Relaxed structures from a DFT study of SiH2Cl2 adsorbed on Cu(111)

They can include metastable forms and reference structures, such as a clean host or a free molecule. Learned potentials proposed many of the starting structures, and made any amorphous part.

A slab (Cl2Cu64H2Si), relaxed in rev-vdW-DF2 with the first 32 atoms held:
69
Lattice="10.2041 0 0 -5.102 8.837 0 0 0 25" pbc="T T F"
Cu 1.276 0.736 6
Cu 3.826 0.736 6
Cu 6.378 0.736 6
Cu 8.929 0.736 6
Cu 0 2.946 6
Cu 2.551 2.946 6
Cu 5.102 2.946 6
Cu 7.653 2.946 6
Cu -1.276 5.155 6
Cu 1.275 5.155 6
Cu 3.826 5.155 6
Cu 6.378 5.155 6
Cu -2.551 7.364 6
Cu 0 7.364 6
Cu 2.551 7.364 6
Cu 5.102 7.364 6
Cu 0 0 8.083
Cu 2.551 0 8.083
Cu 5.102 0 8.083
Cu 7.653 0 8.083
Cu -1.276 2.209 8.083
Cu 1.275 2.209 8.083
Cu 3.826 2.209 8.083
Cu 6.378 2.209 8.083
Cu -2.551 4.418 8.083
Cu 0 4.418 8.083
Cu 2.551 4.418 8.083
Cu 5.102 4.418 8.083
Cu -3.827 6.628 8.083
Cu -1.276 6.628 8.083
Cu 1.276 6.628 8.083
Cu 3.826 6.628 8.083
Cu -0.036 1.492 10.15
Cu 2.517 1.491 10.142
Cu 5.066 1.493 10.139
Cu 7.616 1.491 10.14
Cu -1.309 3.705 10.147
Cu 1.243 3.705 10.146
Cu -0.033 5.916 10.137
Cu -3.86 8.12 10.145
Cu -1.308 8.123 10.135
Cu 1.237 8.122 10.135
Cu 3.792 8.118 10.144
Cu 3.791 3.711 10.162
Cu 6.342 3.712 10.161
Cu -2.596 5.91 10.155
Cu 2.527 5.907 10.158
Cu 5.065 5.903 10.191
Cu 1.228 0.768 12.208
Cu 3.777 0.764 12.202
Cu 6.33 0.763 12.202
Cu 8.88 0.769 12.208
Cu 2.481 2.949 12.19
Cu 5.057 2.938 12.197
Cu 7.627 2.948 12.19
Cu -0.048 2.969 12.211
Cu -1.306 5.185 12.198
Cu 1.209 5.179 12.2
Cu -2.582 7.419 12.186
Cu -0.048 7.398 12.2
Cu 2.486 7.42 12.188
Cu 5.051 7.435 12.201
Cu 3.741 5.181 12.272
Cu 6.363 5.186 12.266
H 3.451 5.149 13.893
H 6.669 5.206 13.884
Si 5.061 5.17 14.237
Cl 5.089 3.465 15.428
Cl 5.039 6.864 15.445

A slab (Cl2Cu64H2Si), relaxed in rev-vdW-DF2 with the first 32 atoms held:
69
Lattice="10.2041 0 0 -5.102 8.837 0 0 0 25" pbc="T T F"
Cu 1.276 0.736 6
Cu 3.826 0.736 6
Cu 6.378 0.736 6
Cu 8.929 0.736 6
Cu 0 2.946 6
Cu 2.551 2.946 6
Cu 5.102 2.946 6
Cu 7.653 2.946 6
Cu -1.276 5.155 6
Cu 1.275 5.155 6
Cu 3.826 5.155 6
Cu 6.378 5.155 6
Cu -2.551 7.364 6
Cu 0 7.364 6
Cu 2.551 7.364 6
Cu 5.102 7.364 6
Cu 0 0 8.083
Cu 2.551 0 8.083
Cu 5.102 0 8.083
Cu 7.653 0 8.083
Cu -1.276 2.209 8.083
Cu 1.275 2.209 8.083
Cu 3.826 2.209 8.083
Cu 6.378 2.209 8.083
Cu -2.551 4.418 8.083
Cu 0 4.418 8.083
Cu 2.551 4.418 8.083
Cu 5.102 4.418 8.083
Cu -3.827 6.628 8.083
Cu -1.276 6.628 8.083
Cu 1.276 6.628 8.083
Cu 3.826 6.628 8.083
Cu 5.068 1.494 10.145
Cu 7.618 1.492 10.149
Cu 1.24 3.701 10.15
Cu 3.794 3.702 10.145
Cu 6.343 3.702 10.147
Cu -2.587 5.91 10.145
Cu -0.035 5.911 10.149
Cu 2.518 5.91 10.146
Cu 5.068 5.908 10.145
Cu -1.31 8.12 10.147
Cu 1.241 8.12 10.149
Cu 3.792 8.12 10.149
Cu -0.033 1.492 10.161
Cu 2.515 1.491 10.151
Cu -1.31 3.701 10.15
Cu -3.86 8.122 10.151
Cu 1.24 0.755 12.226
Cu 3.79 0.759 12.205
Cu 6.331 0.76 12.206
Cu 8.879 0.758 12.209
Cu -0.045 2.976 12.213
Cu 2.516 2.973 12.198
Cu 5.061 2.969 12.21
Cu 7.607 2.971 12.207
Cu -1.32 5.182 12.206
Cu 1.234 5.183 12.204
Cu 3.785 5.178 12.209
Cu 6.336 5.178 12.21
Cu -2.59 7.383 12.205
Cu -0.043 7.388 12.212
Cu 2.505 7.384 12.203
Cu 5.06 7.379 12.197
H 1.358 0.673 14.448
Cl 8.886 0.212 15.463
Cl 0.287 3.172 15.451
Si 0.518 1.131 15.603
H 1.1 0.822 16.931

A slab (Cl2Cu64H2Si), relaxed in rev-vdW-DF2 with the first 32 atoms held:
69
Lattice="10.2041 0 0 -5.102 8.837 0 0 0 25" pbc="T T F"
Cu 1.276 0.736 6
Cu 3.826 0.736 6
Cu 6.378 0.736 6
Cu 8.929 0.736 6
Cu 0 2.946 6
Cu 2.551 2.946 6
Cu 5.102 2.946 6
Cu 7.653 2.946 6
Cu -1.276 5.155 6
Cu 1.275 5.155 6
Cu 3.826 5.155 6
Cu 6.378 5.155 6
Cu -2.551 7.364 6
Cu 0 7.364 6
Cu 2.551 7.364 6
Cu 5.102 7.364 6
Cu 0 0 8.083
Cu 2.551 0 8.083
Cu 5.102 0 8.083
Cu 7.653 0 8.083
Cu -1.276 2.209 8.083
Cu 1.275 2.209 8.083
Cu 3.826 2.209 8.083
Cu 6.378 2.209 8.083
Cu -2.551 4.418 8.083
Cu 0 4.418 8.083
Cu 2.551 4.418 8.083
Cu 5.102 4.418 8.083
Cu -3.827 6.628 8.083
Cu -1.276 6.628 8.083
Cu 1.276 6.628 8.083
Cu 3.826 6.628 8.083
Cu -0.036 1.49 10.135
Cu 2.513 1.489 10.137
Cu 5.066 1.489 10.146
Cu 7.62 1.493 10.142
Cu -1.309 3.701 10.145
Cu 3.79 3.7 10.147
Cu 6.344 3.703 10.15
Cu -2.584 5.913 10.144
Cu 5.068 5.914 10.139
Cu -3.864 8.123 10.135
Cu 3.791 8.122 10.139
Cu 1.237 3.712 10.155
Cu -0.029 5.918 10.191
Cu 2.507 5.907 10.161
Cu -1.301 8.114 10.158
Cu 1.232 8.117 10.162
Cu 1.222 0.761 12.2
Cu 3.772 0.782 12.2
Cu 6.34 0.795 12.19
Cu 8.88 0.765 12.202
Cu -0.063 2.945 12.186
Cu 2.51 2.957 12.198
Cu 5.058 2.975 12.211
Cu 7.601 2.971 12.208
Cu -1.363 5.164 12.201
Cu 3.811 5.176 12.19
Cu 6.324 5.18 12.208
Cu -2.633 7.393 12.188
Cu 2.535 7.407 12.196
Cu 5.055 7.392 12.202
Cu 1.24 5.152 12.265
Cu -0.066 7.425 12.272
H 1.371 4.874 13.884
H -0.188 7.69 13.892
Si 0.596 6.284 14.236
Cl -0.89 5.453 15.432
Cl 2.08 7.109 15.437

A slab (Cl2Cu64H2Si), relaxed in rev-vdW-DF2 with the first 32 atoms held:
69
Lattice="10.2041 0 0 -5.102 8.837 0 0 0 25" pbc="T T F"
Cu 1.276 0.736 6
Cu 3.826 0.736 6
Cu 6.378 0.736 6
Cu 8.929 0.736 6
Cu 0 2.946 6
Cu 2.551 2.946 6
Cu 5.102 2.946 6
Cu 7.653 2.946 6
Cu -1.276 5.155 6
Cu 1.275 5.155 6
Cu 3.826 5.155 6
Cu 6.378 5.155 6
Cu -2.551 7.364 6
Cu 0 7.364 6
Cu 2.551 7.364 6
Cu 5.102 7.364 6
Cu 0 0 8.083
Cu 2.551 0 8.083
Cu 5.102 0 8.083
Cu 7.653 0 8.083
Cu -1.276 2.209 8.083
Cu 1.275 2.209 8.083
Cu 3.826 2.209 8.083
Cu 6.378 2.209 8.083
Cu -2.551 4.418 8.083
Cu 0 4.418 8.083
Cu 2.551 4.418 8.083
Cu 5.102 4.418 8.083
Cu -3.827 6.628 8.083
Cu -1.276 6.628 8.083
Cu 1.276 6.628 8.083
Cu 3.826 6.628 8.083
Cu -0.034 1.493 10.147
Cu 7.622 1.494 10.145
Cu -1.309 3.7 10.146
Cu 1.24 3.702 10.145
Cu 3.792 3.703 10.148
Cu 6.345 3.701 10.146
Cu -2.585 5.911 10.148
Cu 2.517 5.911 10.148
Cu 5.068 5.912 10.149
Cu -3.861 8.12 10.149
Cu 1.241 8.12 10.149
Cu 3.793 8.122 10.146
Cu 2.517 1.493 10.15
Cu 5.067 1.493 10.15
Cu -0.033 5.913 10.15
Cu -1.308 8.121 10.16
Cu 1.23 0.762 12.206
Cu 3.783 0.768 12.216
Cu 6.344 0.765 12.198
Cu 8.888 0.761 12.21
Cu -0.041 2.97 12.21
Cu 2.507 2.976 12.204
Cu 5.062 2.975 12.203
Cu 7.613 2.97 12.209
Cu -1.316 5.173 12.2
Cu 1.237 5.176 12.207
Cu 3.784 5.18 12.212
Cu 6.333 5.176 12.204
Cu -2.598 7.386 12.208
Cu -0.033 7.386 12.222
Cu 2.515 7.389 12.206
Cu 5.057 7.389 12.207
H 0.128 7.371 14.512
Cl 3.974 0.99 15.397
Cl -2.534 6.765 15.483
Si -0.767 7.811 15.629
H -0.2 7.593 16.981
